Relaxed structures from a DFT study of these cases:
- an O vacancy with added 2 H near the interface of amorphous Al2O3 on amorphous InGaZn4O7
- an O vacancy near the interface of amorphous Al2O3 on amorphous InGaZn4O7

They can include metastable forms and reference structures, such as a clean host or a free molecule. Learned potentials proposed many of the starting structures, and made any amorphous part.

A periodic cell (Al52Ga11H2In11O154Zn44, charge +2), relaxed in r2SCAN:
274
Lattice="11 0 0 0 11 0 0 0 25.5228" pbc="T T T"
O 2.192 0.318 0.027
Al 3.63 1.354 0.049
Zn 3.581 4.389 0.045
Zn 0.559 1.322 0.19
O 5.529 3.892 0.169
O 8.571 7.76 0.187
Zn 2.292 6.938 0.333
Al 10.696 4.579 0.352
Zn 10.531 7.902 0.418
Zn 5.099 8.647 0.375
Ga 6.652 0.508 0.516
In 7.57 5.827 0.648
O 7.013 9.738 0.592
O 3.216 8.828 0.788
Zn 8.619 2.325 1.407
O 2.997 5.595 1.449
O 6.019 7.203 1.431
O 3.957 1.885 1.711
O 10.419 1.563 1.827
O 6.872 1.37 2.132
O 7.758 3.998 2.057
O 10.848 4.479 2.148
O 0.86 7.613 2.1
In 7.731 8.458 2.132
In 5.71 3.205 2.262
Zn 4.466 6.531 2.37
Zn 1.348 5.716 2.564
O 8.707 6.622 2.595
Zn 2.358 8.891 2.598
Zn 10.658 10.903 2.774
Ga 3.039 0.963 3.032
O 9.512 9.367 2.999
O 1.65 10.684 3.03
Zn 0.319 2.783 3.156
O 4.883 4.891 3.32
Zn 10.455 7.662 3.494
In 8.922 4.825 3.636
O 3.791 7.912 3.622
O 6.925 9.563 3.694
Zn 6.286 0.613 3.842
O 2.139 2.418 3.826
O 4.368 10.991 3.848
O 5.455 2.516 4.389
O 1.931 5.463 4.449
Zn 5.231 8.963 4.481
In 3.432 3.853 4.613
Ga 8.627 10.008 4.637
O 10.17 3.367 4.704
O 10.268 0.167 4.81
Zn 5.718 5.786 4.835
O 0.935 8.407 4.847
Zn 1.078 10.368 5.034
O 9.931 6.342 5.068
Zn 2.607 7.3 5.056
O 7.541 5.032 5.273
O 7.635 0.435 5.373
Zn 4.244 0.55 5.71
In 0.348 4.817 5.726
O 6.322 7.389 5.655
Zn 9.387 1.575 5.907
Ga 8.111 6.859 5.931
O 8.88 8.668 5.899
O 4.608 4.683 6.08
O 2.381 0.211 6.215
In 6.418 3.258 6.161
O 4.96 9.758 6.252
In 10.76 7.99 6.553
O 1.779 3.566 6.679
O 3.269 7.681 6.839
Zn 6.58 10.795 6.892
Zn 1.438 1.652 6.961
O 5.36 1.466 7.065
O 8.167 2.493 7.138
Zn 5.343 8.144 7.311
O 0.484 6.145 7.422
Zn 2.837 9.581 7.391
O 10.661 1.443 7.62
O 0.835 9.295 7.698
O 8.637 6.833 7.778
Zn 4.645 5.177 7.936
Zn 2.22 6.729 8.079
O 6.192 4.057 8.197
O 6.675 9.592 8.41
Zn 9.645 2.851 8.541
Ga 1.94 3.822 8.523
Zn 4.203 1.171 8.591
Zn 10.986 10.766 8.578
O 5.52 6.771 8.685
Zn 6.917 2.353 8.759
Zn 7.263 5.611 8.799
O 2.551 2.127 8.942
Zn 10.191 5.714 8.934
O 3.821 10.286 8.987
O 3.063 5.157 9.1
In 8.267 8.49 9.106
O 0.361 3.975 9.42
O 8.748 4.474 9.362
O 9.43 10.12 9.663
O 2.405 7.707 9.804
O 5.614 1.451 9.966
O 8.461 2.056 10.063
H 3.315 7.459 10.052
Zn 5.643 10.124 10.058
O 1.076 10.913 10.24
O 10.493 7.112 10.257
O 7.534 7.095 10.48
Zn 5.591 6.988 10.644
Ga 8.486 0.376 10.784
In 2.796 9.718 10.756
In 1.95 1.66 10.906
Ga 8.389 3.704 11.104
Zn 3.68 5.341 11.093
Ga 1.073 7.229 11.113
O 4.65 8.695 11.215
Zn 0.409 4.429 11.348
O 7.091 10.373 11.348
Ga 5.448 2.466 11.447
O 6.551 3.96 11.397
Zn 10.677 9.922 11.373
O 3.669 3.328 11.51
O 3.422 0.433 11.833
O 9.61 4.94 11.836
Zn 9 6.944 11.752
O 1.816 5.754 11.981
O 1.218 8.815 11.992
O 9.746 0.46 12.111
O 0.736 2.707 12.175
H 3.311 3.474 12.414
O 9.421 8.69 12.6
Zn 6.365 5.389 12.774
O 8.441 2.669 12.866
Zn 4.801 7.843 12.996
Zn 7.749 9.614 13.008
Ga 10.168 1.983 13.114
O 5.613 1.664 13.161
Al 4.104 0.536 13.439
O 7.989 6.241 13.581
Zn 0.013 8.604 13.681
Zn 9.631 5.229 13.789
O 3.066 7.491 13.826
Al 2.02 6.035 13.976
Ga 7.148 2.478 14.143
O 2.793 4.379 14.137
O 0.213 6.668 14.098
O 6.372 8.341 14.091
Zn 1.559 2.647 14.198
O 0.225 1.177 14.329
O 3.206 1.658 14.35
Zn 4.401 3.185 14.325
O 4.251 9.966 14.308
O 10.52 3.688 14.393
O 6.198 4.124 14.351
O 7.23 10.662 14.592
O 1.276 9.594 14.795
Al 2.89 8.872 14.925
Al 7.602 7.317 14.968
Al 5.817 9.787 15.27
Al 0.393 10.971 15.522
O 7.83 1.907 15.763
O 1.742 5.948 15.847
O 9.142 7.79 15.778
O 9.735 10.399 15.927
Al 8.161 0.193 15.971
O 4.328 5.699 15.999
Al 0.124 6.736 15.952
Al 10.774 3.783 16.115
Al 2.913 4.496 16.146
Al 5.916 4.812 16.108
O 1.515 3.248 16.233
O 6.807 6.409 16.215
O 4.664 3.264 16.258
O 5.353 0.156 16.558
O 10.108 5.416 16.552
O 3.213 8.371 16.569
O 6.466 8.918 16.691
O 0.937 0.538 17.008
O 7.424 4.172 16.995
O 0.366 8.178 17.026
Al 9.762 8.952 16.963
Al 4.884 1.769 17.177
O 9.873 2.872 17.25
Al 1.646 1.986 17.523
Al 7.99 2.534 17.549
Al 3.596 6.504 17.457
Al 8.607 5.345 17.573
O 7.774 0.046 17.719
Al 6.475 7.466 17.802
Al 1.943 8.638 17.82
O 3.307 1.526 17.946
O 3.038 4.768 17.914
Al 6.129 10.253 17.991
O 6.22 2.331 18.241
O 5.103 6.509 18.435
O 7.847 6.612 18.549
O 2.476 7.208 18.634
O 9.495 9.422 18.655
O 2.233 10.035 18.816
O 1.122 2.94 18.906
O 8.82 1.908 19.113
Al 10.237 3.067 19.118
O 9.218 4.576 19.113
O 5.977 8.811 19.06
O 5.12 0.142 19.318
Al 8.973 0.146 19.251
Al 3.352 0.326 19.254
Al 2.529 4.191 19.481
Al 5.784 3.108 19.748
O 3.975 3.129 20.087
O 6.505 4.7 20.072
O 1.16 5.293 20.073
Al 5.231 5.927 20.108
O 0.747 8.404 20.126
Al 10.018 8.502 20.064
Al 8.222 5.621 20.172
O 10.694 0.247 20.255
Al 2.046 6.962 20.34
Al 1.202 10.135 20.418
O 9.36 6.993 20.481
O 3.596 5.592 20.637
Al 5.052 8.65 20.576
O 7.769 10.799 20.55
O 2.466 0.415 20.785
Al 6.126 0.355 20.879
O 10.573 3.023 20.947
O 3.319 8.348 20.981
O 5.916 2.076 21.167
O 5.879 7.172 21.196
Al 0.6 4.362 21.433
O 9.54 9.189 21.647
Al 10.763 1.421 21.676
O 5.305 9.994 21.661
Al 4.251 2.646 21.848
O 8.396 5.548 22.041
O 2.222 3.754 22.051
O 1.847 6.641 22.145
Al 9.044 7.299 22.205
Al 8.418 10.481 22.229
O 0.968 10.064 22.354
O 9.247 1.127 22.52
Al 3.307 5.345 22.518
Al 2.367 0.317 22.58
O 3.972 1.154 22.771
O 4.733 4.096 22.811
Al 2.983 8.081 22.755
O 1.083 1.609 22.947
O 6.85 0.324 22.991
O 10.815 4.804 22.976
O 7.648 7.943 23.017
Al 5.989 7.23 23.094
O 4.224 6.843 23.166
Al 8.978 4.573 23.35
O 10.449 7.496 23.294
O 7.571 3.379 23.403
Al 10.632 9.316 23.378
Al 5.08 10.576 23.391
O 3.268 9.855 23.502
Al 7.913 1.659 23.552
Al 0.831 6.357 23.663
Al 1.657 3.262 23.782
O 8.979 9.953 23.901
Al 6.056 4.218 23.998
O 2.299 5.098 24.098
O 5.77 8.88 24.1
O 6.543 5.884 24.215
O 1.945 7.874 24.23
Al 7.716 8.898 24.564
O 3.037 2.737 24.759
Al 2.132 9.574 25.023
O 5.058 0.42 25.093
O 0.411 3.157 25.12
O 9.088 4.735 25.134
O 0.309 9.553 25.094
O 8.025 1.477 25.282
O 0.364 6.145 25.439

A periodic cell (Al52Ga11H2In11O154Zn44, charge +2), relaxed in r2SCAN:
274
Lattice="11 0 0 0 11 0 0 0 25.5228" pbc="T T T"
O 2.188 0.314 0.038
Al 3.624 1.353 0.046
Zn 3.58 4.367 0.059
Zn 0.557 1.329 0.182
O 5.523 3.886 0.171
Zn 2.356 6.883 0.238
O 8.573 7.771 0.193
Al 10.69 4.592 0.347
Zn 10.542 7.909 0.44
Zn 5.096 8.654 0.375
Ga 6.651 0.515 0.506
In 7.569 5.843 0.65
O 7.008 9.744 0.596
O 3.207 8.806 0.773
Zn 8.621 2.333 1.401
O 3.002 5.601 1.45
O 6.014 7.215 1.436
O 3.957 1.896 1.705
O 10.424 1.575 1.828
O 6.871 1.379 2.122
O 7.761 4.003 2.059
O 10.847 4.493 2.145
O 0.826 7.633 2.131
In 7.729 8.47 2.138
In 5.713 3.217 2.267
Zn 4.465 6.542 2.378
Zn 1.342 5.748 2.545
O 8.688 6.63 2.599
Zn 2.35 8.881 2.575
Zn 10.665 10.915 2.768
Ga 3.045 0.973 3.024
O 9.513 9.383 3.009
O 1.661 10.688 3.023
Zn 0.327 2.803 3.155
O 4.89 4.909 3.336
Zn 10.452 7.681 3.535
In 8.925 4.837 3.636
O 3.788 7.926 3.629
O 6.929 9.56 3.719
Zn 6.298 0.617 3.824
O 2.149 2.427 3.83
O 4.378 10.996 3.839
O 5.455 2.525 4.39
O 1.932 5.486 4.442
Zn 5.22 8.978 4.487
In 3.429 3.877 4.623
Ga 8.65 10.024 4.642
O 10.185 3.389 4.708
O 10.293 0.186 4.812
Zn 5.727 5.802 4.856
O 0.951 8.44 4.893
Zn 1.109 10.403 5.014
O 9.926 6.365 5.072
Zn 2.613 7.311 5.071
O 7.66 0.469 5.342
O 7.548 5.042 5.278
Zn 4.255 0.58 5.688
In 0.353 4.854 5.728
O 6.343 7.397 5.695
Zn 9.418 1.599 5.907
Ga 8.141 6.875 5.947
O 8.912 8.694 5.92
O 4.607 4.7 6.1
O 2.399 0.228 6.221
In 6.431 3.276 6.156
O 4.946 9.765 6.27
In 10.793 8.064 6.607
O 1.778 3.59 6.678
Zn 6.6 10.805 6.827
O 3.294 7.677 6.857
O 5.377 1.474 7.039
Zn 1.452 1.671 6.966
O 8.2 2.522 7.132
Zn 5.37 8.131 7.331
O 0.489 6.192 7.419
Zn 2.905 9.599 7.371
O 10.682 1.429 7.631
O 8.634 6.842 7.801
O 0.911 9.299 7.811
Zn 4.636 5.192 7.968
Zn 2.216 6.764 8.107
O 6.204 4.093 8.188
O 6.768 9.586 8.327
Ga 1.947 3.836 8.526
Zn 4.204 1.273 8.552
Zn 9.708 2.849 8.563
Zn 0.079 10.811 8.666
Zn 7.012 2.43 8.76
Zn 7.274 5.627 8.819
O 5.473 6.794 8.778
O 2.545 2.136 8.936
Zn 10.191 5.715 8.929
O 3.882 10.319 9.008
O 3.048 5.177 9.129
In 8.322 8.496 9.156
O 0.356 4.008 9.396
O 8.752 4.456 9.365
O 9.478 10.139 9.706
Zn 5.741 10.392 9.788
O 5.699 1.467 9.899
O 2.504 7.716 9.867
H 3.356 7.282 10.04
O 8.516 2.037 10.091
O 10.509 7.132 10.227
O 1.129 0.029 10.352
O 7.561 7.076 10.487
Zn 5.64 6.92 10.724
In 2.808 9.738 10.746
Ga 8.462 0.351 10.788
In 2.164 1.757 11.027
Ga 8.414 3.704 11.12
Ga 1.081 7.234 11.105
Zn 3.567 5.119 11.239
Zn 0.407 4.401 11.348
O 7.052 10.266 11.27
Ga 5.436 2.485 11.406
O 6.58 3.97 11.366
O 4.715 8.665 11.44
Zn 10.728 10.006 11.437
O 3.743 3.229 11.517
H 5.407 9.29 11.727
O 3.578 0.361 11.807
O 9.626 4.958 11.839
Zn 9.025 6.921 11.768
O 1.774 5.753 11.995
O 1.234 8.824 11.976
O 0.669 2.663 12.132
O 9.582 0.369 12.246
O 9.448 8.656 12.597
Zn 6.405 5.359 12.777
O 8.449 2.706 12.874
Zn 7.868 9.677 13.016
O 5.669 1.634 13.126
Ga 10.147 1.961 13.119
Zn 4.821 7.395 13.167
Al 4.155 0.547 13.448
O 8.012 6.228 13.6
Zn 0.024 8.578 13.692
Zn 9.634 5.206 13.809
O 3.028 7.475 13.852
Ga 7.116 2.476 14.12
Zn 4.304 3.272 14.09
Al 1.971 6.042 14.056
O 6.316 8.268 14.118
Zn 1.538 2.677 14.168
O 2.714 4.418 14.204
O 0.201 6.658 14.153
O 0.234 1.16 14.305
O 3.184 1.681 14.253
O 6.166 4.116 14.315
O 4.24 9.984 14.324
O 10.529 3.672 14.402
O 7.218 10.597 14.579
O 1.266 9.591 14.787
Al 2.891 8.895 14.914
Al 7.598 7.3 14.982
Al 5.793 9.735 15.256
Al 0.38 10.968 15.512
O 7.802 1.884 15.729
O 9.123 7.793 15.799
O 1.745 5.979 15.937
O 9.716 10.401 15.911
Al 8.132 0.176 15.955
O 4.327 5.704 15.983
Al 0.109 6.73 16.01
O 4.598 3.247 16.146
Al 10.755 3.765 16.13
Al 2.931 4.448 16.142
Al 5.887 4.78 16.073
O 1.492 3.236 16.244
O 6.829 6.368 16.234
O 5.345 0.15 16.538
O 10.071 5.4 16.554
O 3.205 8.391 16.561
O 6.452 8.906 16.693
O 0.919 0.52 17.006
O 7.391 4.133 16.967
O 0.348 8.197 17.041
Al 9.746 8.967 16.965
Al 4.842 1.777 17.104
O 9.845 2.835 17.243
Al 3.549 6.492 17.429
Al 1.617 1.974 17.523
Al 7.957 2.502 17.533
Al 8.536 5.348 17.543
O 7.757 0.06 17.707
Al 6.444 7.465 17.809
Al 1.938 8.65 17.813
O 3.289 1.526 17.926
O 3.059 4.739 17.913
Al 6.107 10.26 17.981
O 6.163 2.33 18.198
O 5.059 6.529 18.428
O 7.806 6.605 18.563
O 2.444 7.203 18.619
O 9.473 9.431 18.656
O 2.225 10.04 18.818
O 1.094 2.931 18.907
O 8.777 1.913 19.121
Al 10.199 3.068 19.112
O 9.181 4.574 19.086
O 5.969 8.819 19.06
Al 3.341 0.339 19.248
O 5.104 0.138 19.319
Al 8.955 0.151 19.252
Al 2.509 4.18 19.473
Al 5.749 3.099 19.717
O 3.944 3.112 20.094
O 6.47 4.691 20.052
O 1.144 5.29 20.06
Al 5.207 5.928 20.092
O 0.732 8.41 20.127
Al 10.003 8.502 20.058
Al 8.201 5.619 20.158
O 10.68 0.257 20.251
Al 2.029 6.96 20.328
Al 1.189 10.141 20.412
O 9.351 6.988 20.471
O 7.754 10.799 20.549
O 3.578 5.588 20.635
Al 5.039 8.651 20.569
O 2.453 0.422 20.782
Al 6.11 0.352 20.869
O 10.546 3.035 20.946
O 3.305 8.348 20.97
O 5.908 2.076 21.147
O 5.86 7.168 21.19
Al 0.578 4.373 21.427
O 9.521 9.189 21.64
Al 10.749 1.431 21.671
O 5.296 9.991 21.661
Al 4.26 2.641 21.845
O 8.372 5.551 22.03
O 2.192 3.773 22.061
O 1.829 6.64 22.137
Al 9.026 7.303 22.192
Al 8.405 10.485 22.225
O 0.955 10.067 22.352
O 9.235 1.13 22.515
Al 3.291 5.347 22.512
Al 2.356 0.321 22.574
Al 2.966 8.088 22.739
O 3.965 1.155 22.771
O 4.719 4.095 22.814
O 1.071 1.613 22.945
O 6.838 0.331 22.992
O 10.795 4.82 22.972
O 7.635 7.941 23.018
Al 5.974 7.233 23.089
O 4.206 6.851 23.166
Al 8.96 4.585 23.344
O 10.427 7.501 23.288
O 7.558 3.386 23.404
Al 10.618 9.319 23.376
Al 5.072 10.576 23.388
Al 7.905 1.665 23.547
O 3.257 9.86 23.498
Al 0.803 6.367 23.65
Al 1.645 3.267 23.778
O 8.967 9.957 23.896
Al 6.044 4.223 23.999
O 2.298 5.113 24.11
O 5.763 8.884 24.101
O 6.526 5.89 24.22
O 1.922 7.886 24.209
Al 7.711 8.898 24.564
O 3.019 2.734 24.759
Al 2.12 9.573 25.019
O 5.052 0.42 25.093
O 0.399 3.167 25.115
O 9.081 4.749 25.13
O 0.298 9.56 25.095
O 8.026 1.483 25.277
O 0.367 6.157 25.44

A periodic cell (Al52Ga11H2In11O154Zn44, charge +4), relaxed in HSE06:
274
Lattice="11 0 0 0 11 0 0 0 25.5228" pbc="T T T"
Al 3.594 1.312 0.032
Zn 0.542 1.339 0.071
Zn 3.571 4.314 0.074
Zn 2.428 6.803 0.117
O 5.511 3.871 0.165
O 8.536 7.702 0.23
Al 10.676 4.59 0.327
Zn 5.099 8.633 0.386
Ga 6.65 0.482 0.488
Zn 10.534 7.867 0.452
In 7.504 5.796 0.605
O 6.995 9.71 0.614
O 3.199 8.756 0.723
Zn 8.593 2.384 1.325
O 2.977 5.579 1.431
O 6.006 7.171 1.467
O 10.407 1.598 1.745
O 3.848 1.867 1.709
O 7.716 4.048 1.992
O 6.831 1.39 2.087
O 10.808 4.469 2.127
In 7.718 8.418 2.14
In 5.672 3.182 2.239
O 0.754 7.614 2.182
Zn 4.439 6.483 2.382
Zn 1.298 5.742 2.48
Zn 2.3 8.829 2.465
Zn 10.647 10.906 2.595
O 8.734 6.672 2.772
O 1.622 10.636 2.943
Ga 3.003 0.926 3.042
O 9.471 9.436 2.955
Zn 0.282 2.783 3.116
O 4.821 4.822 3.297
In 8.879 4.788 3.635
Zn 10.35 7.687 3.553
O 3.707 7.88 3.587
Zn 6.201 0.588 3.736
O 6.91 9.555 3.675
O 4.312 10.878 3.806
O 2.05 2.291 3.989
Zn 5.125 9.027 4.247
O 5.199 2.38 4.319
O 1.863 5.428 4.416
Ga 8.627 10.154 4.526
In 3.396 3.824 4.601
O 10.284 0.279 4.7
O 10.229 3.394 4.724
Zn 5.905 5.473 4.785
O 0.78 8.359 4.939
Zn 1.023 10.291 4.86
Zn 2.468 7.275 4.966
O 7.451 4.371 5.055
O 7.575 0.559 5.25
O 9.697 6.315 5.281
O 6.466 7.112 5.574
Zn 4.204 0.366 5.713
In 0.297 4.91 5.745
Zn 9.401 1.66 5.8
O 8.925 8.923 5.891
Ga 8.2 7.197 6.024
O 2.321 0.086 6.099
In 6.371 2.92 6.053
O 4.653 4.53 6.065
Zn 1.306 1.708 6.189
O 5.145 9.597 6.156
O 1.738 3.559 6.612
In 10.738 8.172 6.736
O 3.151 7.677 6.76
Zn 5.119 7.792 6.823
Zn 6.619 10.691 6.774
O 5.257 1.348 7.058
O 8.227 2.329 7.202
O 0.44 6.255 7.404
Zn 2.706 9.569 7.417
O 10.896 1.479 7.515
Zn 4.696 4.889 7.923
O 8.635 7.336 7.915
O 0.813 9.363 7.951
Zn 2.216 6.663 8.094
O 6.211 3.708 8.195
Zn 9.724 2.749 8.434
H 7.072 4.144 8.351
Ga 1.772 3.567 8.455
O 5.501 6.665 8.45
Zn 7.008 1.748 8.622
O 7.011 10.434 8.639
Zn 4.099 1.227 8.659
Zn 0.263 0.032 8.755
O 2.992 4.977 8.888
Zn 10.122 5.846 8.866
O 3.804 10.278 8.887
O 8.448 4.814 9.148
Zn 7.266 6.316 9.149
O 0.128 4 9.204
In 8.337 8.98 9.25
O 2.609 2.236 9.362
O 2.594 7.65 9.752
Zn 4.559 7.563 9.759
O 9.651 10.413 9.854
O 5.665 1.53 10.007
O 8.578 2.201 10.089
O 10.493 7.187 10.24
Zn 5.625 10.514 10.229
O 1.203 0.047 10.559
O 7.549 7.597 10.658
In 2.828 9.689 10.663
Ga 8.328 3.926 10.776
Zn 3.13 4.78 10.825
Ga 8.572 0.552 10.906
Ga 1.177 7.222 10.901
O 4.855 8.779 11.106
Zn 0.257 4.324 11.197
In 2.248 1.71 11.436
Ga 5.545 2.631 11.445
O 6.631 4.14 11.444
O 7.244 10.411 11.49
O 3.853 0.237 11.62
Zn 10.824 10.084 11.559
O 1.655 5.626 11.661
O 3.901 3.386 11.765
O 9.507 4.972 11.768
Zn 9.136 7.099 11.751
O 1.486 8.653 12.022
O 0.543 2.704 12.148
Zn 6.455 8.529 12.123
O 9.611 0.507 12.418
O 9.709 8.791 12.686
H 2.683 7.884 13.07
O 5.614 1.7 13.165
O 8.318 2.786 13.16
Zn 7.355 4.72 13.212
Al 4.209 0.547 13.299
Ga 10.072 2.166 13.278
Zn 8.35 10.108 13.29
O 2.894 1.638 13.576
O 8.286 6.343 13.669
Zn 0.299 8.556 13.725
Zn 9.997 5.42 13.761
Zn 4.256 3.313 13.938
O 3.027 7.597 13.946
O 6.831 8.634 14.023
Zn 1.472 2.745 14.282
O 4.384 10.105 14.324
Ga 7.054 2.164 14.368
O 2.665 4.436 14.357
O 0.445 6.681 14.351
O 0.098 1.317 14.506
O 10.561 3.807 14.501
O 6.193 3.961 14.544
Al 2.19 6.1 14.524
O 7.274 0.036 14.665
O 1.38 9.779 14.763
Al 7.792 7.457 15.008
Al 3.015 9.132 14.999
Al 5.954 9.896 15.251
Al 0.372 0.029 15.578
O 4.238 2.773 15.917
O 9.305 7.765 15.93
O 7.876 1.976 16.016
O 9.703 10.406 15.957
Al 6.081 4.952 16.069
O 4.369 5.428 16.1
O 6.738 6.578 16.072
Al 8.19 0.278 16.198
Al 10.782 3.803 16.242
Al 0.207 6.825 16.206
Al 3.088 4.11 16.273
O 1.93 6.149 16.264
O 1.476 3.192 16.358
O 5.399 0.147 16.606
O 3.318 8.618 16.588
O 6.632 8.999 16.649
O 10.253 5.455 16.742
O 7.488 4.333 17.032
O 0.886 0.5 17.105
O 0.471 8.339 17.106
Al 9.834 9.022 17.067
Al 4.798 1.712 17.175
O 9.854 2.961 17.392
Al 3.487 6.251 17.517
Al 1.59 1.931 17.671
Al 7.957 2.683 17.669
Al 8.728 5.395 17.701
Al 6.431 7.492 17.751
O 7.772 0.033 17.882
Al 2.091 8.697 17.851
O 3.27 1.487 18.046
O 3.113 4.533 18.028
Al 6.135 10.265 18.033
O 6.101 2.489 18.167
O 5.079 6.468 18.378
O 7.811 6.65 18.524
O 2.509 7.202 18.641
O 9.53 9.467 18.734
O 2.28 10.038 18.927
O 1.08 2.887 19.047
O 5.873 8.793 18.996
O 8.749 1.952 19.199
Al 10.197 3.083 19.236
O 9.182 4.607 19.241
Al 8.969 0.179 19.35
O 5.163 0.181 19.368
Al 3.385 0.335 19.373
Al 2.511 4.109 19.63
Al 5.725 3.105 19.767
O 6.455 4.7 20.084
O 1.131 5.293 20.059
Al 5.194 5.933 20.069
Al 10.018 8.524 20.128
O 3.947 3.039 20.2
Al 8.127 5.665 20.224
O 0.742 8.402 20.194
O 10.692 0.28 20.312
Al 2.016 6.959 20.334
O 9.274 7.042 20.497
Al 1.2 10.141 20.477
O 3.582 5.545 20.633
Al 5.026 8.642 20.562
O 7.781 10.766 20.622
Al 6.154 0.341 20.948
O 2.458 0.416 20.87
O 10.513 3.05 21.05
O 3.31 8.316 20.976
O 5.968 2.077 21.186
O 5.863 7.165 21.166
Al 0.538 4.424 21.451
Al 10.759 1.433 21.737
O 9.555 9.197 21.713
O 5.295 9.966 21.665
Al 4.335 2.581 21.91
O 2.14 3.806 22.05
O 8.345 5.576 22.066
O 1.823 6.61 22.134
Al 9.014 7.311 22.229
Al 8.417 10.464 22.294
O 0.949 10.078 22.421
Al 3.28 5.33 22.506
Al 2.357 0.31 22.647
O 9.243 1.109 22.573
Al 2.965 8.067 22.728
O 3.994 1.116 22.825
O 4.699 4.066 22.837
O 6.824 0.316 22.997
O 1.081 1.617 22.993
O 10.764 4.867 22.987
O 7.617 7.95 23.029
Al 5.963 7.23 23.078
O 4.202 6.832 23.154
Al 8.949 4.586 23.347
O 10.404 7.495 23.326
O 7.546 3.389 23.406
Al 10.609 9.306 23.417
Al 5.059 10.531 23.406
Al 7.88 1.669 23.535
O 3.267 9.818 23.494
Al 0.779 6.366 23.645
Al 1.653 3.278 23.769
Al 6.029 4.213 23.996
O 8.953 9.932 23.961
O 2.312 5.11 24.116
O 5.755 8.858 24.113
O 6.494 5.882 24.214
O 1.897 7.873 24.172
Al 7.695 8.861 24.594
O 3.008 2.708 24.754
Al 2.102 9.534 24.989
O 5.033 0.373 25.124
O 0.397 3.191 25.083
O 9.064 4.739 25.128
O 0.285 9.516 25.136
O 7.992 1.472 25.257
O 0.38 6.143 25.447
O 2.159 0.285 25.473
